Relaxed structures from a DFT study of these cases:
- a Ga vacancy with added 3 H near the interface of amorphous SiO2 on amorphous InGaZnO4 (model 2)
- a Ga vacancy near the interface of amorphous SiO2 on amorphous InGaZnO4 (model 2)

They can include metastable forms and reference structures, such as a clean host or a free molecule. Learned potentials proposed many of the starting structures, and made any amorphous part.

A periodic cell (Ga19H3In20O150Si35Zn20, charge +4), relaxed in r2SCAN:
247
Lattice="11 0 0 0 11 0 0 0 26.7144" pbc="T T T"
O 1.258 7.003 0.031
O 3.486 9.217 0.027
In 10.929 9.2 0.052
Zn 8.928 1.236 0.2
O 6.926 1.462 0.249
Zn 10.664 3.514 0.524
O 7.159 3.977 0.585
O 6.605 6.911 0.67
Zn 5.806 0.115 0.916
O 6.77 9.482 0.883
O 9.676 10.669 1.027
Zn 2.749 7.733 1.145
Ga 2.498 10.613 1.063
O 9.849 7.981 1.379
Zn 2.344 2.669 1.629
Zn 10.983 6.404 1.621
O 3.929 6.384 1.714
O 4.16 0.121 1.796
O 9.507 2.489 1.778
O 1.49 9.206 1.786
O 0.974 4.216 1.856
O 9.109 5.489 1.98
O 1.548 0.962 2.093
In 8.486 9.333 2.254
Zn 10.487 0.854 2.447
In 7.919 3.574 2.6
In 5.741 6.743 2.567
O 1.294 6.803 3.04
O 3.35 3.404 3.067
In 2.839 5.401 3.206
O 7.45 7.79 3.394
O 6.595 2.213 3.481
Ga 4.495 10.338 3.46
O 6.853 5.213 3.63
Ga 1.521 8.578 3.599
O 8.895 10.941 3.595
In 0.205 3.695 3.699
Ga 8.642 6.22 3.702
O 3.463 8.828 3.742
O 6.303 10.332 3.747
Zn 4.75 2.494 3.994
Zn 1.868 0.804 4.089
O 0.198 1.751 4.311
O 9.308 4.219 4.299
Ga 7.308 0.801 4.445
O 4.47 6.324 4.421
O 3.765 0.716 4.485
O 0.838 10.048 4.574
O 9.796 7.058 4.803
Zn 6.884 8.806 5.028
Zn 10.095 0.198 5.154
O 1.547 4.701 5.157
Ga 5.824 5.202 5.272
Ga 3.699 7.795 5.429
O 1.773 7.849 5.555
O 8.622 1.419 5.738
O 4.638 3.738 5.661
O 5.048 9.085 5.963
In 0.242 6.403 6.085
O 6.673 6.719 6.144
O 6.136 1.047 6.206
In 9.155 3.346 6.214
Ga 2.826 3.762 6.207
O 8.19 9.658 6.187
O 7.159 4.196 6.398
Ga 1.073 9.514 6.425
In 4.26 0.16 6.487
O 2.557 1.939 6.592
O 0.031 0.045 6.914
O 3.938 6.807 7.046
Zn 6.079 2.789 7.165
O 9.58 5.275 7.161
O 2.664 9.971 7.246
Zn 7.811 0.376 7.265
Ga 7.781 5.792 7.311
Zn 5.6 7.8 7.361
Ga 0.95 1.514 7.479
O 10.858 8.385 7.465
Ga 9.047 8.818 7.535
O 10.762 2.917 7.561
O 2.823 4.264 7.987
O 1.005 6.14 8.19
Ga 2.94 6.104 8.394
O 8.201 7.398 8.379
O 7.649 1.94 8.537
O 4.604 0.415 8.608
Zn 10.936 4.56 8.56
Zn 3.374 2.54 8.794
O 8.428 10.082 8.834
O 5.237 3.119 9.033
O 7.209 5.196 9.066
O 1.817 1.448 9.169
Ga 0.6 7.807 9.232
O 5.425 8.471 9.182
In 3.412 9.721 9.157
O 2.527 7.75 9.507
H 5.13 7.622 9.583
O 4.267 5.964 9.841
Ga 8.684 6.162 9.85
In 6.011 1.27 9.908
Ga 8.757 2.647 9.856
Ga 5.647 4.715 9.903
O 0.55 9.566 10.028
Zn 9.912 10.573 10.034
O 9.536 4.374 10.148
O 10.131 1.489 10.178
O 10.272 7.08 10.313
In 7.25 8.974 10.255
Ga 0.864 1.859 10.652
O 3.444 2.438 11.127
O 3.4 10.242 11.13
O 7.574 2.147 11.244
O 1.013 3.672 11.173
O 7.763 7.11 11.198
O 6.237 10.569 11.239
Ga 3.523 6.919 11.324
O 4.315 1.606 11.524
H 1.893 3.937 11.494
O 8.848 9.757 11.597
O 5.852 4.69 11.756
Zn 10.49 4.694 11.928
In 1.519 9.752 11.856
H 4.252 4.766 12.086
O 5.052 7.782 12.07
O 1.032 0.863 12.17
O 2.177 7.705 12.23
O 3.349 5.144 12.328
In 9.569 7.917 12.315
In 7.702 0.36 12.571
Zn 6.965 3.391 12.688
In 4.584 9.739 12.739
In 6.601 6.425 12.86
O 10.51 6.222 13.007
O 6.371 1.842 13.612
O 8.012 4.798 13.579
Zn 1.08 6.998 13.635
O 0.268 8.977 13.561
O 10.273 3.518 13.661
O 9.329 0.73 13.793
In 0.54 1.927 13.824
O 2.6 10.141 13.825
O 8.056 7.678 13.855
O 5.884 10.465 14.149
In 3.383 5.049 14.395
O 2.31 3.023 14.525
O 5.245 6.167 14.51
Si 9.109 4.18 14.637
Si 1.267 9.761 14.628
Si 5.792 0.948 14.839
O 0.363 0.079 15.097
O 2.089 6.429 15.244
Si 9.661 10.983 15.183
O 4.285 1.376 15.281
O 8.928 9.577 15.345
O 8.269 3.051 15.439
Si 8.131 8.166 15.405
Si 3.222 2.464 15.775
O 9.832 5.052 15.805
Si 5.313 7.171 15.826
O 4.008 8.127 15.771
O 6.579 8.141 15.885
O 1.466 8.873 15.948
O 6.737 1.079 16.149
O 4.042 3.903 16.133
Si 2.518 7.687 16.249
O 9.348 0.889 16.453
Si 8.088 1.892 16.549
O 8.911 7.296 16.493
O 2.295 1.99 16.964
Si 9.382 5.895 17.137
O 5.183 6.132 17.056
Si 4.745 4.644 17.487
O 2.523 7.361 17.793
O 5.984 3.76 17.922
O 8.191 5.131 17.922
O 8.151 2.468 18.04
O 10.546 6.205 18.204
O 0.431 0.697 18.269
Si 1.707 1.697 18.455
Si 7.479 3.832 18.576
O 3.622 4.682 18.609
O 1.243 3.083 19.136
O 2.864 0.955 19.314
O 9.819 9.655 19.307
Si 2.563 7.801 19.365
O 3.031 9.323 19.569
Si 10.735 10.987 19.56
Si 10.825 6.493 19.794
O 1.099 7.472 19.93
Si 3.755 5.258 20.144
O 3.616 6.855 20.113
O 7.464 3.837 20.175
Si 2.584 10.694 20.317
O 9.81 1.062 20.354
O 0.075 5.041 20.487
O 9.646 7.334 20.527
O 0.99 10.611 20.528
Si 1.169 3.843 20.574
O 5.219 4.994 20.677
Si 9.251 8.902 20.674
O 2.596 4.511 20.96
O 7.66 8.964 21.014
Si 6.515 4.378 21.38
O 0.896 2.712 21.693
O 3.286 10.95 21.733
Si 9.316 0.533 21.811
O 7.698 0.471 21.902
O 9.807 9.934 21.864
O 7.278 5.531 22.183
O 5.557 9.835 22.241
Si 7.151 9.955 22.219
O 5.986 3.171 22.312
Si 4.352 10.669 22.903
O 9.945 1.483 22.955
Si 0.378 2.224 23.131
O 9.55 4.987 23.357
Si 8.202 5.899 23.448
O 8.815 7.406 23.371
O 4.966 1.033 23.521
Si 5.364 2.584 23.66
O 7.731 9.687 23.726
O 1.311 1.202 24.002
O 0.425 3.488 24.138
O 3.685 9.826 24.114
O 3.978 3.318 24.173
O 0.878 6.02 24.333
Si 10.715 4.893 24.443
Si 8.813 8.671 24.378
O 6.467 2.83 24.835
O 7.432 5.634 24.822
O 10.229 9.239 24.848
O 3.134 7.345 24.915
Si 3.928 8.723 25.26
O 5.526 8.444 25.395
Si 2.004 6.319 25.452
Si 1.118 1.285 25.61
Si 3.437 3.481 25.677
O 8.126 8.134 25.793
O 2.728 4.909 25.905
O 10.139 4.918 25.998
O 10.697 1.857 26.145
O 2.322 2.342 26.221
O 1.413 10.832 26.263
Si 6.303 2.902 26.439
Si 6.675 8.275 26.497
O 4.686 3.14 26.708
In 8.248 5.742 26.685

A periodic cell (Ga19H3In20O150Si35Zn20, charge +4, net moment 2 μB), relaxed in r2SCAN:
247
Lattice="11 0 0 0 11 0 0 0 26.7144" pbc="T T T"
O 1.266 6.997 0.026
O 3.479 9.22 0.012
In 10.908 9.195 0.02
Zn 8.936 1.245 0.196
O 6.934 1.476 0.254
Zn 10.68 3.523 0.525
O 7.169 3.989 0.584
O 6.608 6.921 0.665
Zn 5.802 0.129 0.902
O 6.746 9.486 0.882
O 9.665 10.662 0.994
Zn 2.752 7.735 1.13
Ga 2.488 10.604 1.053
O 9.822 7.951 1.315
Zn 2.358 2.649 1.634
Zn 10.985 6.424 1.62
O 3.921 6.38 1.71
O 4.153 0.121 1.787
O 9.543 2.498 1.808
O 1.486 9.197 1.781
O 1.004 4.208 1.862
O 9.111 5.469 2
O 1.539 0.951 2.094
In 8.49 9.314 2.215
Zn 10.488 0.819 2.424
In 7.922 3.575 2.592
In 5.736 6.73 2.556
O 3.37 3.39 3.067
O 1.279 6.797 3.056
In 2.816 5.38 3.178
O 7.447 7.779 3.382
Ga 4.492 10.331 3.445
O 6.603 2.201 3.473
O 6.843 5.204 3.63
Ga 1.531 8.574 3.592
O 8.907 10.91 3.573
In 0.167 3.663 3.667
Ga 8.637 6.211 3.707
O 3.471 8.815 3.738
O 6.295 10.326 3.754
Zn 4.76 2.473 3.992
Zn 1.869 0.79 4.083
O 9.298 4.214 4.318
Ga 7.342 0.78 4.397
O 0.222 1.75 4.354
O 4.454 6.299 4.418
O 3.764 0.701 4.49
O 0.86 10.037 4.578
O 9.77 7.055 4.827
Zn 6.889 8.791 5.011
Zn 10.115 0.199 5.14
O 1.53 4.682 5.146
Ga 5.817 5.195 5.266
Ga 3.694 7.768 5.423
O 1.774 7.836 5.564
O 8.615 1.41 5.71
O 4.638 3.718 5.671
O 5.047 9.059 5.957
In 0.243 6.384 6.066
O 6.668 6.704 6.146
O 6.123 1.029 6.235
In 9.147 3.326 6.221
Ga 2.812 3.761 6.186
O 8.178 9.633 6.189
O 7.149 4.186 6.403
Ga 1.072 9.499 6.429
In 4.275 0.094 6.472
O 2.566 1.934 6.632
O 0.027 0.02 6.929
Zn 6.048 2.783 7.123
O 3.936 6.801 7.053
Zn 7.821 0.36 7.223
O 9.576 5.259 7.171
Ga 7.775 5.774 7.313
O 2.664 9.95 7.269
Zn 5.6 7.787 7.36
Ga 0.935 1.493 7.492
O 10.853 8.368 7.475
Ga 9.04 8.798 7.533
O 10.738 2.89 7.596
O 2.844 4.243 7.973
O 1.016 6.129 8.189
Ga 2.948 6.075 8.394
O 8.188 7.382 8.386
O 7.683 1.957 8.494
Zn 10.944 4.555 8.55
O 4.569 0.434 8.616
Zn 3.401 2.426 8.623
O 8.411 10.075 8.83
O 5.197 3.065 9.13
O 7.207 5.164 9.076
O 1.821 1.45 9.184
Ga 0.599 7.791 9.23
O 5.413 8.476 9.176
In 3.388 9.724 9.188
H 5.123 7.624 9.575
O 2.526 7.721 9.552
In 6.101 1.225 9.806
Ga 8.771 2.662 9.838
O 4.275 5.952 9.839
Ga 8.682 6.153 9.849
Ga 5.643 4.697 9.922
O 0.555 9.559 10.028
Zn 9.909 10.556 10.011
O 10.115 1.476 10.202
O 9.546 4.375 10.155
O 10.269 7.076 10.314
In 7.235 8.962 10.258
Ga 0.847 1.867 10.641
O 7.565 2.16 11.211
O 1.021 3.675 11.178
O 7.764 7.1 11.2
O 3.395 10.232 11.155
O 6.241 10.606 11.194
Ga 3.508 6.943 11.301
H 1.893 4.002 11.459
O 8.839 9.75 11.59
O 3.479 2.437 11.663
O 5.837 4.683 11.778
O 4.392 1.676 11.867
Zn 10.49 4.697 11.935
In 1.509 9.769 11.864
O 5.071 7.78 12.044
H 4.239 4.804 12.09
O 1.062 0.896 12.173
O 3.333 5.175 12.325
O 2.234 7.751 12.299
In 9.565 7.914 12.314
In 7.712 0.369 12.543
Zn 6.982 3.391 12.678
In 4.532 9.682 12.781
In 6.599 6.423 12.862
O 10.525 6.231 13.004
O 6.44 1.835 13.625
O 8.011 4.801 13.581
Zn 1.083 7.018 13.642
O 0.266 8.998 13.564
O 10.264 3.523 13.665
O 9.337 0.73 13.782
In 0.528 1.934 13.834
O 8.057 7.675 13.857
O 2.594 10.178 13.852
O 5.861 10.471 14.129
In 3.372 5.079 14.395
O 2.307 3.043 14.521
O 5.237 6.187 14.506
Si 9.102 4.185 14.647
Si 1.26 9.776 14.641
Si 5.807 0.949 14.831
O 0.356 0.092 15.108
O 4.301 1.418 15.237
Si 9.654 10.989 15.18
O 2.075 6.438 15.264
O 8.926 9.581 15.341
Si 8.125 8.172 15.405
O 8.265 3.061 15.457
Si 3.231 2.486 15.765
O 9.829 5.066 15.802
Si 5.307 7.19 15.824
O 3.997 8.142 15.761
O 6.569 8.166 15.872
O 1.455 8.882 15.956
O 4.043 3.927 16.129
O 6.731 1.071 16.155
Si 2.512 7.699 16.259
O 9.339 0.894 16.451
O 8.887 7.3 16.502
Si 8.078 1.893 16.557
O 2.317 1.993 16.956
Si 9.383 5.903 17.141
O 5.186 6.153 17.055
Si 4.748 4.664 17.486
O 2.537 7.381 17.802
O 5.988 3.78 17.919
O 8.208 5.126 17.933
O 8.136 2.462 18.05
O 10.556 6.224 18.193
O 0.442 0.706 18.254
Si 1.718 1.705 18.446
Si 7.479 3.835 18.584
O 3.624 4.702 18.607
O 1.252 3.09 19.126
O 2.874 0.964 19.307
O 9.827 9.665 19.289
Si 2.571 7.813 19.377
Si 10.741 10.998 19.546
O 3.041 9.334 19.583
Si 10.829 6.504 19.787
O 1.104 7.482 19.932
Si 3.758 5.266 20.147
O 3.62 6.864 20.124
O 7.463 3.841 20.182
O 9.814 1.075 20.334
Si 2.588 10.71 20.318
O 0.077 5.048 20.472
O 9.645 7.345 20.511
O 0.994 10.626 20.518
Si 1.171 3.849 20.566
O 5.221 4.996 20.677
Si 9.25 8.914 20.655
O 2.596 4.517 20.956
O 7.658 8.979 20.985
Si 6.51 4.375 21.389
O 0.895 2.718 21.684
O 3.283 10.978 21.735
Si 9.313 0.545 21.79
O 9.805 9.947 21.842
O 7.694 0.485 21.868
O 7.263 5.52 22.208
O 5.552 9.849 22.211
Si 7.146 9.97 22.191
O 5.973 3.159 22.305
O 9.941 1.492 22.937
Si 4.353 10.674 22.896
Si 0.374 2.23 23.122
O 9.549 5.001 23.359
O 8.792 7.417 23.356
O 4.975 1.025 23.536
Si 8.195 5.905 23.465
Si 5.366 2.579 23.662
O 7.725 9.708 23.697
O 1.304 1.206 23.996
O 0.42 3.492 24.13
O 3.68 9.818 24.094
O 3.978 3.311 24.172
O 0.882 6.02 24.325
Si 10.714 4.897 24.441
Si 8.801 8.687 24.355
O 6.472 2.837 24.832
O 7.447 5.647 24.848
O 10.224 9.246 24.813
O 3.135 7.34 24.905
Si 3.922 8.722 25.246
Si 2.006 6.315 25.445
O 5.518 8.445 25.383
Si 1.116 1.288 25.606
Si 3.441 3.478 25.677
O 8.113 8.175 25.777
O 2.729 4.904 25.9
O 10.153 4.922 26.001
O 10.701 1.87 26.146
O 2.329 2.335 26.22
O 1.403 10.832 26.256
Si 6.312 2.917 26.436
Si 6.666 8.284 26.486
O 4.693 3.146 26.707
In 8.273 5.769 26.702

A periodic cell (Ga19H3In20O150Si35Zn20, charge +2), relaxed in r2SCAN:
247
Lattice="11 0 0 0 11 0 0 0 26.7144" pbc="T T T"
O 1.258 7.014 0.037
O 3.467 9.215 0.051
In 10.925 9.214 0.075
Zn 8.94 1.25 0.232
O 6.935 1.468 0.237
Zn 10.661 3.536 0.555
O 7.168 3.986 0.564
O 6.609 6.927 0.672
O 6.793 9.503 0.89
Zn 5.838 0.141 0.978
O 9.689 10.684 1.038
Ga 2.491 10.636 1.098
Zn 2.719 7.742 1.197
O 9.818 7.972 1.347
Zn 2.33 2.683 1.679
O 3.932 6.391 1.699
Zn 10.97 6.443 1.672
O 4.167 0.131 1.796
O 9.496 2.503 1.777
O 1.466 9.237 1.801
O 0.966 4.237 1.886
O 9.098 5.48 1.983
O 1.561 0.982 2.128
In 8.51 9.345 2.278
Zn 10.492 0.869 2.48
In 7.907 3.587 2.601
In 5.732 6.767 2.568
O 3.4 3.444 3.038
O 1.338 6.858 3.018
In 2.845 5.419 3.216
O 6.589 2.204 3.439
O 7.447 7.802 3.393
Ga 4.49 10.364 3.474
O 6.83 5.227 3.625
Ga 1.528 8.627 3.63
O 8.889 10.954 3.609
In 0.178 3.746 3.737
Ga 8.621 6.221 3.705
O 3.47 8.849 3.73
O 6.298 10.344 3.743
Zn 4.762 2.519 4.019
Zn 1.867 0.892 4.192
O 0.157 1.788 4.286
O 9.268 4.248 4.31
O 4.469 6.366 4.4
O 3.782 0.75 4.478
Ga 7.304 0.817 4.453
O 0.854 10.102 4.588
O 9.847 7.074 4.713
Zn 6.863 8.817 5.039
O 1.546 4.76 5.128
Zn 10.077 0.257 5.187
Ga 5.794 5.246 5.281
Ga 3.703 7.821 5.438
O 4.603 3.783 5.643
O 1.785 7.897 5.571
O 8.592 1.467 5.746
O 5.026 9.116 5.982
In 0.219 6.46 6.094
O 6.674 6.791 6.101
O 6.112 1.13 6.162
In 9.1 3.386 6.241
Ga 2.799 3.794 6.207
O 8.134 9.724 6.191
O 2.429 1.981 6.406
O 7.111 4.258 6.396
Ga 1.075 9.587 6.44
In 4.265 0.226 6.501
O 0.01 0.095 6.942
O 3.986 6.763 7.006
O 9.533 5.328 7.135
Zn 6.054 2.84 7.195
O 2.649 10.109 7.235
Zn 7.744 0.444 7.293
Ga 7.751 5.865 7.296
Zn 5.593 7.83 7.383
O 10.821 8.437 7.408
Ga 0.945 1.576 7.475
O 10.732 2.97 7.549
Ga 9.025 8.906 7.531
O 2.779 4.347 7.965
O 0.939 6.152 8.147
Ga 2.894 6.205 8.37
O 8.184 7.477 8.359
O 7.601 2.01 8.543
O 4.781 0.303 8.583
Zn 10.873 4.602 8.569
O 8.419 10.152 8.838
O 5.21 3.207 8.985
O 7.152 5.313 9.029
O 1.858 1.576 9.133
Zn 3.302 2.842 9.054
In 3.466 9.733 9.128
Ga 0.567 7.875 9.171
O 2.444 7.886 9.198
O 5.428 8.433 9.223
H 5.098 7.601 9.635
Ga 8.653 6.218 9.837
Ga 8.734 2.653 9.86
Ga 5.616 4.788 9.897
O 4.185 6.009 9.869
In 5.893 1.344 10.011
O 0.513 9.609 10.014
Zn 9.908 10.635 10.04
O 10.16 1.544 10.148
O 9.464 4.409 10.131
In 7.258 9.019 10.248
O 10.259 7.122 10.262
Ga 0.902 1.887 10.646
O 3.429 10.264 11.091
O 3.532 2.8 11.177
O 0.94 3.696 11.186
O 7.788 7.173 11.206
O 7.61 2.119 11.265
O 6.25 10.567 11.285
H 1.743 4.087 11.592
Ga 3.638 6.687 11.558
O 8.872 9.786 11.599
O 4.733 2.11 11.656
H 3.56 3.672 11.672
O 5.955 4.807 11.697
In 1.572 9.742 11.791
Zn 10.369 4.642 11.943
O 2.199 7.685 12.036
O 1.043 0.854 12.139
O 5.079 7.724 12.198
In 9.622 7.936 12.29
O 3.069 5.084 12.389
In 7.763 0.377 12.57
Zn 6.696 3.316 12.616
In 4.625 9.753 12.677
In 6.685 6.394 12.887
O 10.514 6.203 12.962
Zn 1.195 6.856 13.434
O 0.305 8.946 13.48
O 7.952 4.698 13.61
O 6.53 1.78 13.728
O 10.242 3.466 13.676
O 9.395 0.69 13.83
In 0.52 1.874 13.806
O 2.63 10.088 13.793
O 8.137 7.633 13.875
O 5.881 10.399 14.179
In 3.443 4.943 14.345
O 2.302 2.905 14.548
O 5.29 6.079 14.527
Si 9.06 4.104 14.645
Si 1.291 9.691 14.571
Si 5.85 0.865 14.879
O 0.408 0.003 15.11
O 2.127 6.361 15.165
Si 9.715 10.927 15.212
O 4.348 1.333 15.31
Si 8.162 8.12 15.419
O 8.963 9.531 15.38
O 8.286 2.986 15.523
Si 3.246 2.389 15.774
O 9.796 5.013 15.792
Si 5.336 7.101 15.816
O 4.03 8.054 15.777
O 6.601 8.077 15.876
O 1.48 8.793 15.888
O 4.053 3.844 16.128
O 6.773 0.962 16.219
Si 2.523 7.6 16.18
O 9.395 0.825 16.494
O 8.908 7.262 16.547
Si 8.113 1.803 16.596
O 2.358 1.932 17.002
Si 9.373 5.836 17.133
O 5.216 6.075 17.069
Si 4.764 4.585 17.468
O 2.494 7.288 17.739
O 5.992 3.688 17.927
O 8.197 5.061 17.935
O 8.155 2.383 18.093
O 10.541 6.129 18.209
O 0.465 0.66 18.282
Si 1.74 1.661 18.472
Si 7.483 3.763 18.584
O 3.647 4.623 18.603
O 1.263 3.049 19.145
Si 2.553 7.755 19.295
O 9.819 9.63 19.31
O 2.88 0.923 19.358
O 3.022 9.281 19.506
Si 10.754 10.949 19.56
Si 10.829 6.453 19.783
O 1.098 7.444 19.895
Si 3.774 5.233 20.118
O 3.61 6.826 20.061
O 7.461 3.801 20.188
Si 2.592 10.628 20.308
O 9.846 1.037 20.355
O 0.102 5.015 20.501
O 9.657 7.306 20.525
O 1 10.543 20.528
Si 1.196 3.815 20.579
O 5.241 5.016 20.669
Si 9.261 8.874 20.679
O 2.626 4.486 20.954
O 7.672 8.944 21.024
Si 6.519 4.371 21.382
O 0.926 2.685 21.699
O 3.291 10.849 21.729
Si 9.339 0.513 21.809
O 7.718 0.458 21.882
O 9.821 9.911 21.864
O 7.293 5.51 22.194
Si 7.173 9.947 22.227
O 5.954 3.175 22.306
O 5.58 9.821 22.264
O 9.963 1.47 22.949
Si 4.357 10.641 22.913
Si 0.394 2.216 23.14
O 9.574 5.004 23.352
O 8.808 7.413 23.365
O 4.942 1.035 23.487
Si 8.214 5.897 23.462
Si 5.344 2.583 23.658
O 7.763 9.705 23.729
O 1.32 1.202 24.02
O 0.436 3.495 24.122
O 3.693 9.824 24.137
O 3.965 3.316 24.18
O 0.898 6.02 24.339
Si 10.73 4.898 24.448
Si 8.829 8.67 24.386
O 6.459 2.816 24.82
O 7.458 5.629 24.835
O 3.147 7.347 24.923
O 10.248 9.222 24.852
Si 3.927 8.726 25.296
O 5.529 8.467 25.415
Si 2.011 6.33 25.472
Si 1.123 1.3 25.634
Si 3.439 3.487 25.694
O 8.121 8.145 25.786
O 2.738 4.918 25.915
O 10.149 4.917 25.993
O 10.703 1.885 26.145
O 2.326 2.356 26.232
O 1.419 10.85 26.281
Si 6.314 2.907 26.43
Si 6.684 8.296 26.513
O 4.7 3.147 26.701
In 8.265 5.766 26.704

A periodic cell (Ga19H3In20O150Si35Zn20, charge +2), relaxed in r2SCAN:
247
Lattice="11 0 0 0 11 0 0 0 26.7144" pbc="T T T"
O 3.502 9.097 0.049
In 8.417 5.841 0.064
Zn 9.024 1.184 0.195
O 6.995 1.498 0.185
Zn 10.738 3.543 0.576
O 7.239 4.005 0.574
O 6.681 6.94 0.705
Zn 5.856 0.189 0.885
O 6.758 9.503 0.888
O 9.735 10.545 0.927
Ga 2.545 10.519 1.041
Zn 2.687 7.575 1.148
O 9.75 7.797 1.22
Zn 2.39 2.56 1.66
O 3.957 6.265 1.662
O 4.215 0.067 1.774
O 9.591 2.426 1.83
O 1.476 9.165 1.77
O 1.05 4.084 1.979
O 1.605 0.86 2.117
O 9.098 5.359 2.08
In 8.503 9.218 2.171
Zn 10.733 6.571 2.301
Zn 10.586 0.702 2.362
In 7.91 3.479 2.571
In 5.73 6.684 2.557
O 1.492 6.829 2.947
O 3.506 3.303 2.992
In 2.847 5.243 3.135
O 6.61 2.049 3.378
O 7.476 7.695 3.421
Ga 4.565 10.323 3.454
O 8.992 10.818 3.47
O 6.779 5.116 3.647
Ga 1.673 8.587 3.581
In 0.062 3.571 3.72
O 3.568 8.799 3.734
Ga 8.504 6.037 3.799
O 6.35 10.232 3.834
Zn 1.945 0.783 4.125
Zn 4.823 2.426 4.057
Ga 7.458 0.672 4.27
O 0.26 1.662 4.376
O 9.177 4.07 4.384
O 4.455 6.287 4.38
O 10.06 6.799 4.404
O 3.841 0.656 4.529
O 0.896 9.999 4.535
Zn 10.098 0.136 5.115
O 1.536 4.65 5.081
Zn 6.894 8.69 5.118
Ga 5.744 5.205 5.33
Ga 3.752 7.713 5.449
O 1.835 7.8 5.545
O 8.572 1.329 5.617
O 4.587 3.706 5.615
In 0.287 6.328 6.024
O 6.677 6.784 6.126
O 5.029 9.014 6.059
O 8.293 9.614 6.113
Ga 2.795 3.73 6.154
In 9.029 3.229 6.365
O 7.06 4.262 6.41
Ga 1.078 9.48 6.356
O 6.104 1.027 6.481
In 4.324 0.06 6.563
O 2.537 1.907 6.55
O 10.983 10.98 6.899
O 9.609 5.272 7.043
O 4.04 6.58 6.991
O 2.608 10.06 7.184
Zn 7.826 0.383 7.28
Zn 6.153 2.782 7.305
Ga 7.81 5.83 7.263
Ga 0.911 1.474 7.355
O 10.902 8.361 7.409
O 10.841 2.932 7.486
Zn 5.53 7.76 7.542
Ga 9.089 8.867 7.547
O 2.787 4.182 7.956
O 1.062 6.108 8.133
O 8.048 2.293 8.156
O 8.337 7.374 8.299
Ga 2.98 6.028 8.382
Zn 10.995 4.538 8.519
Zn 3.358 2.452 8.601
O 4.306 0.659 8.805
O 8.429 10.111 8.806
O 7.284 5.253 9.031
O 1.702 1.298 9.131
O 5.283 3.165 9.056
Ga 0.715 7.797 9.119
O 2.611 7.904 9.2
In 2.752 10.261 9.225
O 5.461 8.428 9.288
Ga 8.711 2.754 9.782
Ga 5.702 4.811 9.784
Ga 8.809 6.242 9.778
O 4.189 5.862 9.891
O 0.692 9.657 10.016
Zn 9.901 10.543 10.014
O 9.599 4.448 10.078
O 10.417 7.179 10.247
O 9.979 1.487 10.301
In 5.48 1.507 10.402
In 7.112 9.036 10.384
Ga 4.144 7.861 10.53
Ga 0.745 1.829 10.596
O 1.013 3.63 10.937
O 7.477 2.337 11.121
O 3.471 9.694 11.147
O 7.98 7.143 11.163
O 6.303 10.811 11.159
O 4.104 2.703 11.578
H 1.729 3.8 11.591
O 8.87 9.766 11.57
O 5.951 4.846 11.676
O 2.987 6.9 11.784
Zn 10.567 4.658 11.867
O 5.503 8.054 12.013
In 1.558 9.77 11.974
O 1.101 0.879 12.118
H 3.708 2.183 12.292
In 9.778 7.915 12.271
In 7.806 0.475 12.407
In 4.015 5.109 12.375
Zn 6.927 3.426 12.694
In 6.845 6.535 12.809
O 10.762 6.21 12.878
O 2.59 7.767 12.892
O 2.219 4.566 13.095
In 4.313 9.2 13.367
O 6.432 1.771 13.515
O 0.187 9.085 13.456
O 10.219 3.485 13.604
O 7.993 4.796 13.565
O 9.325 0.7 13.836
In 0.325 1.734 13.841
H 2.205 3.819 13.778
O 8.35 7.592 13.84
Zn 1.247 6.148 13.992
O 2.453 10.2 13.963
O 5.179 6.059 14.057
O 5.745 10.416 14.168
Si 9.092 4.164 14.604
Si 5.72 0.927 14.733
O 1.952 2.644 14.668
Si 1.113 9.66 14.692
O 4.212 1.418 15.023
Si 8.07 8.095 15.347
O 0.201 10.917 15.258
Si 9.526 10.925 15.264
O 8.268 3.047 15.436
Si 5.179 6.924 15.447
O 3.921 7.987 15.41
O 8.68 9.591 15.386
O 6.462 7.909 15.484
Si 3.131 2.385 15.743
O 9.767 5.118 15.737
O 2.019 6.169 15.673
O 1.385 8.705 15.927
O 6.612 1.135 16.081
O 3.919 3.749 16.125
Si 2.505 7.56 16.242
O 9.203 0.865 16.503
Si 7.965 1.901 16.536
O 8.75 7.316 16.565
O 5.125 5.988 16.729
O 2.473 1.754 17.053
Si 9.297 5.896 17.109
Si 4.595 4.581 17.334
O 2.899 7.68 17.781
O 8.124 5.093 17.867
O 7.991 2.459 18.032
O 5.855 3.807 17.954
O 10.467 6.189 18.167
O 0.485 0.653 18.308
Si 1.77 1.652 18.489
O 3.578 4.852 18.541
Si 7.355 3.847 18.556
O 1.263 3.067 19.095
O 9.831 9.658 19.322
Si 2.648 7.891 19.362
O 2.865 0.997 19.489
Si 10.761 10.977 19.59
Si 10.864 6.523 19.716
O 1.109 7.545 19.682
O 3.1 9.374 19.777
Si 3.766 5.294 20.1
O 7.441 3.879 20.161
O 3.549 6.878 20.212
O 9.823 1.063 20.354
O 0.193 5.097 20.431
Si 1.224 3.839 20.529
O 9.713 7.344 20.531
Si 2.58 10.734 20.467
O 5.237 5.067 20.644
O 0.98 10.605 20.61
Si 9.264 8.897 20.682
O 2.677 4.438 20.919
O 7.666 8.964 21.008
Si 6.49 4.397 21.374
O 0.894 2.735 21.67
Si 9.327 0.538 21.809
O 3.247 0.026 21.893
O 7.707 0.486 21.878
O 9.8 9.934 21.874
O 5.554 9.885 22.233
Si 7.154 9.973 22.202
O 5.923 3.164 22.256
O 7.243 5.481 22.279
O 9.973 1.476 22.951
Si 4.382 10.706 22.979
Si 0.407 2.226 23.117
O 9.561 4.996 23.374
O 8.771 7.413 23.353
Si 8.206 5.892 23.51
O 5.033 1.051 23.601
Si 5.381 2.621 23.657
O 7.737 9.716 23.705
O 1.343 1.211 23.998
O 0.441 3.479 24.127
O 3.993 3.345 24.169
O 0.913 6 24.245
O 3.747 9.857 24.195
Si 10.745 4.886 24.44
Si 8.817 8.686 24.35
O 6.518 2.918 24.788
O 3.216 7.318 24.778
O 10.259 9.207 24.785
O 7.53 5.672 24.935
Si 2.038 6.357 25.349
Si 3.962 8.678 25.268
O 5.558 8.405 25.392
Si 1.184 1.282 25.616
Si 3.472 3.52 25.684
O 8.138 8.217 25.784
O 2.732 4.942 25.881
O 10.22 4.902 26.005
O 10.779 1.865 26.184
O 2.386 2.351 26.224
O 1.491 10.821 26.24
Si 6.378 2.965 26.399
Si 6.696 8.284 26.503
O 1.297 7.147 26.558
O 4.756 3.194 26.675
In 10.998 9.034 26.689
